Relaxed structures: Ti2AlC on In2AsP(001)

The contact is strained to fit the semiconductor's face, in one or more orientations, and the learned potential PET-MAD chose the terminations. DFT then relaxed each cell, with the semiconductor's middle held.

A periodic cell with two interfaces (Al36As27C48In45P26Ti97), relaxed in r2SCAN:
279
Lattice="4.2473 4.2479 0 -12.742 8.4958 0 5.7973 -4.2867 54.2225" pbc="T T T"
As -6.371 4.248 1.5
As -2.124 4.248 1.5
As 2.124 4.248 1.5
As -10.618 8.496 1.5
As -6.371 8.496 1.5
In -2.124 2.124 3.049
In 2.124 2.124 3.049
In -6.371 6.372 3.049
In -2.124 6.372 3.049
In -6.371 10.62 3.049
P 0 2.124 4.501
P -8.495 6.372 4.501
P -4.247 6.372 4.501
P 0 6.372 4.501
P -8.495 10.62 4.501
In 0 0 5.954
In -4.247 4.248 5.954
In 0 4.248 5.954
In -8.495 8.496 5.954
In -4.247 8.496 5.954
As -6.371 4.248 7.501
As -2.124 4.248 7.501
As 2.124 4.248 7.501
As -10.618 8.496 7.501
As -6.371 8.496 7.501
In -2.046 2.118 9.033
In -6.31 6.369 9.016
In -6.538 10.645 9.029
In 2.135 2.118 9.1
In -2.087 6.357 9.098
P -8.515 6.628 10.246
P 0.086 6.319 10.461
P -0.015 1.867 10.556
P 4.214 2.406 10.644
P -4.254 6.538 10.56
In -4.407 8.864 11.665
In 0.287 4.037 11.791
In -8.557 8.673 11.786
In -0.014 0.167 12.73
Ti -0.347 7.083 12.759
In -4.347 5.906 13.056
As 2.002 2.515 13.426
As -6.464 8.439 13.401
As -2.403 8.435 13.43
As -2.424 2.01 13.525
As -1.529 5.101 13.502
As -10.16 7.454 13.457
Ti 1.445 0.326 15.378
Ti 3.553 2.434 15.432
Ti -2.773 6.642 15.434
Ti -8.45 8.094 15.39
Ti -6.335 10.206 15.44
Ti -1.397 0.943 15.475
Ti 0.686 3.117 15.5
Ti -2.137 3.762 15.519
Ti -4.948 4.513 15.482
Ti -7.761 5.243 15.473
Ti 0.032 5.925 15.506
Ti -5.621 7.345 15.48
C 3.094 0.773 16.571
C 0.253 1.469 16.624
C 5.224 2.908 16.58
C -3.295 4.999 16.64
C -6.127 5.708 16.642
C -8.949 6.454 16.609
C -3.98 7.845 16.62
C -6.81 8.545 16.645
C -2.578 2.132 16.734
C 2.365 3.563 16.665
C -0.48 4.287 16.697
C -1.166 7.119 16.663
Ti 1.904 1.921 17.824
Ti 4.037 4.064 17.82
Ti -1.665 5.475 17.842
Ti -4.473 6.197 17.828
Ti -7.308 6.908 17.82
Ti -10.133 7.631 17.779
Ti -2.355 8.314 17.837
Ti -5.17 9.04 17.814
Ti -8.011 9.753 17.779
Ti -0.926 2.624 17.859
Ti -3.779 3.357 17.852
Ti 1.185 4.748 17.867
Al 1.401 0.31 20.121
Al -1.427 1.014 20.139
Al 3.524 2.447 20.119
Al 0.699 3.128 20.143
Al -2.141 3.855 20.137
Al -4.975 4.583 20.132
Al -7.807 5.282 20.123
Al -0.026 5.978 20.139
Al -2.856 6.691 20.13
Al -5.679 7.414 20.119
Al -8.516 8.12 20.105
Al -6.386 10.246 20.101
Ti 2.606 -0.881 22.43
Ti 4.729 1.244 22.43
Ti 1.897 1.948 22.434
Ti -0.936 2.656 22.44
Ti -3.77 3.366 22.44
Ti 4.02 4.074 22.433
Ti 1.188 4.78 22.438
Ti -1.647 5.489 22.439
Ti -4.477 6.201 22.432
Ti -7.305 6.907 22.426
Ti -2.352 8.322 22.433
Ti -5.182 9.032 22.428
C 3.084 0.765 23.608
C 0.251 1.472 23.614
C -2.583 2.18 23.617
C 5.207 2.889 23.609
C 2.375 3.596 23.615
C -0.459 4.305 23.616
C -3.292 5.015 23.615
C -6.122 5.724 23.61
C -8.951 6.43 23.607
C -1.168 7.138 23.615
C -3.998 7.847 23.611
C -6.828 8.554 23.606
Ti 1.438 0.288 24.788
Ti -1.395 0.996 24.791
Ti 3.561 2.412 24.788
Ti 0.728 3.12 24.791
Ti -2.106 3.829 24.792
Ti -4.939 4.54 24.791
Ti -7.767 5.247 24.787
Ti 0.018 5.953 24.791
Ti -2.815 6.663 24.791
Ti -5.644 7.37 24.788
Ti -8.473 8.077 24.784
Ti -6.349 10.201 24.784
Al 2.642 -0.916 27.094
Al 4.766 1.208 27.094
Al 1.934 1.915 27.097
Al -0.898 2.622 27.1
Al -3.729 3.33 27.1
Al 4.058 4.039 27.097
Al 1.227 4.746 27.099
Al -1.607 5.454 27.1
Al -4.439 6.163 27.097
Al -7.269 6.872 27.094
Al -2.315 8.287 27.097
Al -5.146 8.995 27.094
Ti 4.265 -0.415 29.403
Ti 1.431 0.293 29.406
Ti -1.398 0.998 29.408
Ti 6.388 1.709 29.403
Ti 3.556 2.418 29.406
Ti 0.727 3.122 29.409
Ti -2.104 3.829 29.411
Ti -4.936 4.538 29.405
Ti -7.769 5.247 29.402
Ti 0.02 5.952 29.41
Ti -2.812 6.662 29.405
Ti -5.644 7.372 29.402
C 3.079 0.77 30.581
C 0.247 1.475 30.585
C -2.582 2.182 30.587
C 5.201 2.894 30.58
C 2.372 3.6 30.587
C -0.458 4.306 30.588
C -3.29 5.014 30.584
C -6.122 5.724 30.578
C -8.955 6.434 30.578
C -1.166 7.138 30.583
C -3.999 7.848 30.578
C -6.832 8.558 30.578
Ti 2.6 -0.877 31.756
Ti 4.724 1.247 31.759
Ti 1.893 1.952 31.762
Ti -0.936 2.659 31.768
Ti -3.767 3.367 31.762
Ti 4.016 4.078 31.767
Ti 1.187 4.783 31.768
Ti -1.644 5.492 31.761
Ti -4.477 6.201 31.757
Ti -7.308 6.909 31.757
Ti -2.352 8.323 31.757
Ti -5.186 9.035 31.757
Al -7.793 5.27 34.043
Al -5.673 7.403 34.045
Al 4.22 -0.381 34.055
Al 1.38 0.336 34.081
Al -1.441 1.039 34.08
Al 6.342 1.755 34.057
Al 3.504 2.459 34.081
Al 0.686 3.152 34.083
Al -2.135 3.861 34.086
Al -4.969 4.572 34.067
Al -0.024 5.987 34.084
Al -2.84 6.693 34.065
Ti 4.701 1.248 36.348
Ti -7.3 6.9 36.307
Ti -5.169 9.042 36.305
Ti 2.593 -0.859 36.358
Ti 1.886 1.943 36.416
Ti -0.926 2.657 36.39
Ti -3.765 3.361 36.396
Ti 4.002 4.083 36.397
Ti 1.178 4.771 36.386
Ti -1.642 5.485 36.397
Ti -4.459 6.205 36.351
Ti -2.343 8.316 36.355
C 3.806 -2.053 37.482
C 5.911 0.048 37.46
C -2.568 2.168 37.543
C 5.21 2.892 37.537
C -6.119 5.723 37.531
C -3.985 7.871 37.529
C 3.071 0.762 37.602
C 0.258 1.463 37.623
C 2.352 3.596 37.6
C -0.476 4.309 37.592
C -3.293 5.026 37.58
C -1.172 7.135 37.566
Ti 6.394 1.674 38.631
Ti -5.636 7.401 38.637
Ti 4.312 -0.438 38.713
Ti -1.403 1.01 38.75
Ti -4.943 4.555 38.714
Ti -7.789 5.288 38.739
Ti 1.455 0.235 38.824
Ti 3.558 2.403 38.777
Ti 0.715 3.111 38.765
Ti -2.117 3.844 38.784
Ti -0.005 5.96 38.775
Ti -2.836 6.699 38.759
P 5.739 -1.608 40.648
P 3.08 -1.545 40.586
P -1.581 5.556 40.596
P -2.551 2.064 40.659
P 1.834 2.05 40.671
P 5.028 2.179 40.728
As -4.652 6.173 40.735
In -2.598 8.319 41.394
In 1.538 4.174 42.143
In 1.599 0.068 42.29
In 5.723 0.219 42.433
In -2.676 4.04 42.362
As -4.629 8.509 43.516
As -4.999 4.165 43.56
As 3.653 4.232 43.723
As -0.502 4.172 43.808
As 3.621 -0.028 43.929
In -4.838 6.364 45.144
In 3.688 -2.28 45.279
In -0.567 2.062 45.321
In 3.673 2.146 45.327
In -0.585 6.396 45.257
P 5.797 -2.163 46.721
P -2.697 2.085 46.721
P 1.55 2.085 46.721
P 5.797 2.085 46.721
P -2.697 6.333 46.721
In 1.55 -0.039 48.175
In 5.797 -0.039 48.175
In -2.697 4.209 48.175
In 1.55 4.209 48.175
In -2.697 8.457 48.175
As 3.674 -0.039 49.722
As 7.921 -0.039 49.722
As -4.821 4.209 49.722
As -0.574 4.209 49.722
As 3.674 4.209 49.722
In 3.674 -2.163 51.27
In -0.574 2.085 51.27
In 3.674 2.085 51.27
In -4.821 6.333 51.27
In -0.574 6.333 51.27
P 5.797 -2.163 52.722
P -2.697 2.085 52.722
P 1.55 2.085 52.722
P 5.797 2.085 52.722
P -2.697 6.333 52.722
In 1.55 -0.039 54.176
In 5.797 -0.039 54.176
In -6.945 4.209 54.176
In -2.697 4.209 54.176
In 1.55 4.209 54.176

A periodic cell with two interfaces (Al42As32C56In54P31Ti113), relaxed in r2SCAN:
328
Lattice="4.2473 4.2479 0 -12.742 12.7437 0 -1.3414 -0.3617 54.1394" pbc="T T T"
As -2.124 4.248 1.5
As 2.124 4.248 1.5
As -6.371 8.496 1.5
As -2.124 8.496 1.5
As -10.618 12.744 1.5
As -6.371 12.744 1.5
In -2.124 2.124 3.049
In -6.371 6.372 3.049
In -2.124 6.372 3.049
In -10.618 10.62 3.049
In -6.371 10.62 3.049
In -10.618 14.868 3.049
P 0 2.124 4.501
P -4.247 6.372 4.501
P 0 6.372 4.501
P -8.495 10.62 4.501
P -4.247 10.62 4.501
P -8.495 14.868 4.501
In -4.247 4.248 5.954
In 0 4.248 5.954
In -8.495 8.496 5.954
In -4.247 8.496 5.954
In -12.742 12.744 5.954
In -8.495 12.744 5.954
As -2.124 4.248 7.501
As 2.124 4.248 7.501
As -6.371 8.496 7.501
As -2.124 8.496 7.501
As -10.618 12.744 7.501
As -6.371 12.744 7.501
In -2.147 2.12 9.035
In -2.1 6.366 9.01
In -10.555 10.646 9.049
In -10.684 14.874 8.996
In -6.416 6.356 9.107
In -6.37 10.613 9.166
P -4.2 6.16 10.428
P -8.536 15.178 10.352
P -0.023 2.061 10.476
P -0.009 6.432 10.489
P -8.539 10.616 10.646
P -4.235 10.563 10.724
In -8.524 13.043 11.569
In -0.051 4.251 11.736
In -4.181 8.267 11.847
In -4.167 4.205 12.159
In -12.829 12.826 12.155
In -4.263 11.891 13.045
Ti -9.056 10.609 13.109
As -1.88 3.673 13.509
As 1.84 4.324 13.527
As -10.471 12.898 13.482
As -5.674 6.935 13.594
As -2.171 7.863 13.552
As -6.571 10.128 13.643
As -7.036 13.804 13.625
Ti 0.998 1.352 15.489
Ti -2.085 1.961 15.49
Ti 3.11 3.494 15.545
Ti 0.024 4.112 15.49
Ti -3.004 4.744 15.537
Ti -0.913 6.845 15.542
Ti -3.949 7.465 15.55
Ti -6.961 8.081 15.585
Ti -1.812 9.588 15.567
Ti -4.885 10.199 15.607
Ti -10.832 11.335 15.568
Ti -5.686 12.886 15.631
Ti -8.738 13.46 15.566
Ti -7.852 10.791 15.716
C -0.369 2.474 16.616
C -3.408 3.091 16.633
C 1.766 4.584 16.695
C -1.297 5.21 16.67
C -4.334 5.833 16.704
C -2.191 7.933 16.747
C -3.109 10.675 16.731
C -12.18 12.494 16.674
C -10.075 14.61 16.667
C -5.243 8.553 16.752
C -8.266 9.155 16.816
C -6.12 11.275 16.837
C -9.178 11.891 16.817
C -7.031 13.99 16.784
Ti 1.325 2.971 17.844
Ti -1.692 3.568 17.826
Ti 0.435 5.705 17.831
Ti -0.776 0.863 17.851
Ti -4.713 4.183 17.875
Ti -2.607 6.301 17.887
Ti -5.643 6.91 17.901
Ti -3.513 9.042 17.895
Ti -10.507 13.008 17.892
Ti -8.37 15.126 17.879
Ti -6.542 9.636 17.974
Ti -9.596 10.261 17.965
Ti -4.404 11.762 17.961
Ti -7.45 12.394 17.972
Al -0.026 4.034 20.149
Al 0.867 1.313 20.175
Al -2.147 1.911 20.151
Al 2.995 3.436 20.167
Al -3.045 4.629 20.168
Al -0.927 6.763 20.169
Al -3.963 7.361 20.187
Al -6.991 7.966 20.224
Al -1.836 9.484 20.188
Al -4.868 10.092 20.222
Al -7.914 10.703 20.234
Al -10.974 11.324 20.199
Al -5.778 12.832 20.233
Al -8.843 13.457 20.201
Ti -0.791 0.846 22.477
Ti 1.333 2.97 22.478
Ti -1.699 3.577 22.474
Ti -4.733 4.184 22.48
Ti 0.425 5.702 22.473
Ti -2.609 6.309 22.48
Ti -5.643 6.917 22.496
Ti -3.521 9.04 22.496
Ti -6.556 9.649 22.504
Ti -9.593 10.257 22.504
Ti -4.432 11.773 22.506
Ti -7.468 12.381 22.504
Ti -10.503 12.986 22.492
Ti -8.38 15.11 22.492
C -0.38 2.475 23.642
C -3.411 3.08 23.64
C 1.743 4.599 23.643
C -1.287 5.205 23.641
C -4.32 5.81 23.651
C -2.197 7.934 23.651
C -5.232 8.543 23.665
C -8.27 9.153 23.672
C -3.108 10.666 23.665
C -6.146 11.277 23.671
C -9.183 11.885 23.666
C -12.216 12.491 23.655
C -7.059 14.009 23.668
C -10.092 14.615 23.656
Ti -2.092 1.979 24.808
Ti 0.031 4.103 24.808
Ti -2.998 4.706 24.811
Ti -6.032 5.312 24.82
Ti -0.875 6.83 24.81
Ti -3.909 7.437 24.82
Ti -6.946 8.047 24.831
Ti -4.822 10.171 24.831
Ti -7.86 10.781 24.833
Ti -10.897 11.391 24.828
Ti -5.737 12.905 24.834
Ti -8.773 13.514 24.828
Ti -11.804 14.12 24.818
Ti -9.681 16.243 24.818
Al -0.73 0.921 27.119
Al 1.395 3.045 27.119
Al -1.638 3.65 27.111
Al -4.671 4.259 27.112
Al 0.486 5.774 27.111
Al -2.548 6.382 27.112
Al -5.586 6.992 27.118
Al -3.462 9.116 27.118
Al -6.499 9.725 27.126
Al -9.533 10.332 27.13
Al -4.374 11.849 27.126
Al -7.41 12.456 27.13
Al -10.441 13.06 27.126
Al -8.317 15.184 27.126
Ti -2.091 1.974 29.413
Ti 0.033 4.098 29.413
Ti -3.003 4.708 29.406
Ti -6.04 5.319 29.409
Ti -0.88 6.832 29.406
Ti -3.916 7.443 29.408
Ti -6.952 8.052 29.419
Ti -4.829 10.175 29.418
Ti -7.861 10.781 29.429
Ti -10.891 11.383 29.431
Ti -5.738 12.905 29.429
Ti -8.768 13.508 29.431
Ti -11.799 14.111 29.424
Ti -9.675 16.235 29.424
C -0.38 2.471 30.581
C -3.414 3.08 30.572
C 1.744 4.595 30.582
C -1.291 5.203 30.571
C -4.327 5.813 30.57
C -7.362 6.422 30.579
C -2.203 7.937 30.569
C -5.238 8.546 30.579
C -8.272 9.152 30.593
C -6.149 11.276 30.592
C -9.181 11.881 30.599
C -12.212 12.485 30.595
C -7.057 14.004 30.599
C -10.088 14.609 30.595
Ti -1.702 3.576 31.74
Ti -4.738 4.185 31.733
Ti 0.42 5.701 31.74
Ti -2.614 6.309 31.733
Ti -5.647 6.917 31.741
Ti -3.524 9.041 31.738
Ti -0.793 0.846 31.751
Ti 1.33 2.97 31.753
Ti -6.559 9.646 31.754
Ti -9.592 10.253 31.765
Ti -4.436 11.77 31.753
Ti -7.469 12.377 31.766
Ti -10.501 12.984 31.764
Ti -8.376 15.106 31.767
Al -2.144 1.891 34.033
Al -0.025 4.025 34.031
Al -3.064 4.634 34.015
Al -6.098 5.251 34.016
Al -0.939 6.764 34.014
Al -3.965 7.378 34.013
Al -7.021 7.986 34.042
Al -4.898 10.109 34.05
Al -7.927 10.707 34.08
Al -10.943 11.312 34.078
Al -5.808 12.842 34.072
Al -8.828 13.444 34.079
Al -11.87 14.035 34.066
Al -9.731 16.156 34.065
Ti -1.705 3.568 36.291
Ti -4.746 4.194 36.285
Ti 0.417 5.694 36.294
Ti -2.608 6.326 36.278
Ti -5.627 6.937 36.283
Ti -8.673 7.554 36.346
Ti -3.498 9.057 36.298
Ti -0.789 0.833 36.369
Ti 1.329 2.969 36.359
Ti -6.561 9.647 36.37
Ti -9.584 10.251 36.395
Ti -7.469 12.383 36.389
Ti -10.513 12.995 36.381
Ti -8.357 15.126 36.373
C -3.445 3.091 37.437
C -1.302 5.215 37.426
C -4.329 5.832 37.446
C -7.312 6.445 37.432
C -0.398 2.482 37.485
C 1.713 4.605 37.522
C -2.195 7.934 37.464
C -5.206 8.542 37.489
C -6.131 11.271 37.509
C -10.074 14.637 37.514
C -8.27 9.142 37.604
C -9.191 11.89 37.564
C -12.233 12.503 37.61
C -7.036 14.01 37.581
Ti -2.154 2.006 38.616
Ti -3.039 4.715 38.581
Ti -6.034 5.311 38.635
Ti -0.88 6.839 38.637
Ti -3.906 7.441 38.608
Ti -4.754 10.181 38.625
Ti -0.055 4.128 38.669
Ti -6.874 8.018 38.694
Ti -7.892 10.764 38.748
Ti -10.866 11.389 38.71
Ti -5.747 12.852 38.749
Ti -8.773 13.543 38.685
Ti -11.823 14.166 38.725
Ti -9.718 16.279 38.747
P -1.719 5.32 40.527
P -5.35 6.801 40.52
P -0.708 1.43 40.58
P -7.535 6.429 40.598
P -9.684 10.335 40.599
P -6.263 10.494 40.574
P -10.047 14.42 40.593
As 0.651 5.659 40.684
In -1.285 8.166 41.38
In -5.572 12.5 42.104
In -1.353 3.429 42.247
In 2.919 3.718 42.156
In -9.806 12.384 42.152
In -5.541 8.633 42.307
As -3.645 3.839 43.494
As -3.233 8.212 43.481
As 0.801 3.841 43.708
As -7.725 8.168 43.697
As -11.938 12.332 43.683
As -7.685 12.415 43.676
In -3.462 6.025 45.063
In 0.787 1.73 45.221
In 0.749 6.052 45.171
In -3.431 10.223 45.177
In -7.721 10.278 45.217
In -7.71 14.497 45.234
P -1.341 1.762 46.638
P -5.589 6.01 46.638
P -1.341 6.01 46.638
P -9.836 10.258 46.638
P -5.589 10.258 46.638
P -9.836 14.506 46.638
In -1.341 3.886 48.092
In 2.906 3.886 48.092
In -5.589 8.134 48.092
In -1.341 8.134 48.092
In -9.836 12.382 48.092
In -5.589 12.382 48.092
As -3.465 3.886 49.639
As 0.782 3.886 49.639
As -7.712 8.134 49.639
As -3.465 8.134 49.639
As -11.96 12.382 49.639
As -7.712 12.382 49.639
In 0.782 1.762 51.187
In -3.465 6.01 51.187
In 0.782 6.01 51.187
In -7.712 10.258 51.187
In -3.465 10.258 51.187
In -7.712 14.506 51.187
P -1.341 1.762 52.639
P -5.589 6.01 52.639
P -1.341 6.01 52.639
P -9.836 10.258 52.639
P -5.589 10.258 52.639
P -9.836 14.506 52.639
In -1.341 3.886 54.093
In 2.906 3.886 54.093
In -5.589 8.134 54.093
In -1.341 8.134 54.093
In -9.836 12.382 54.093
In -5.589 12.382 54.093
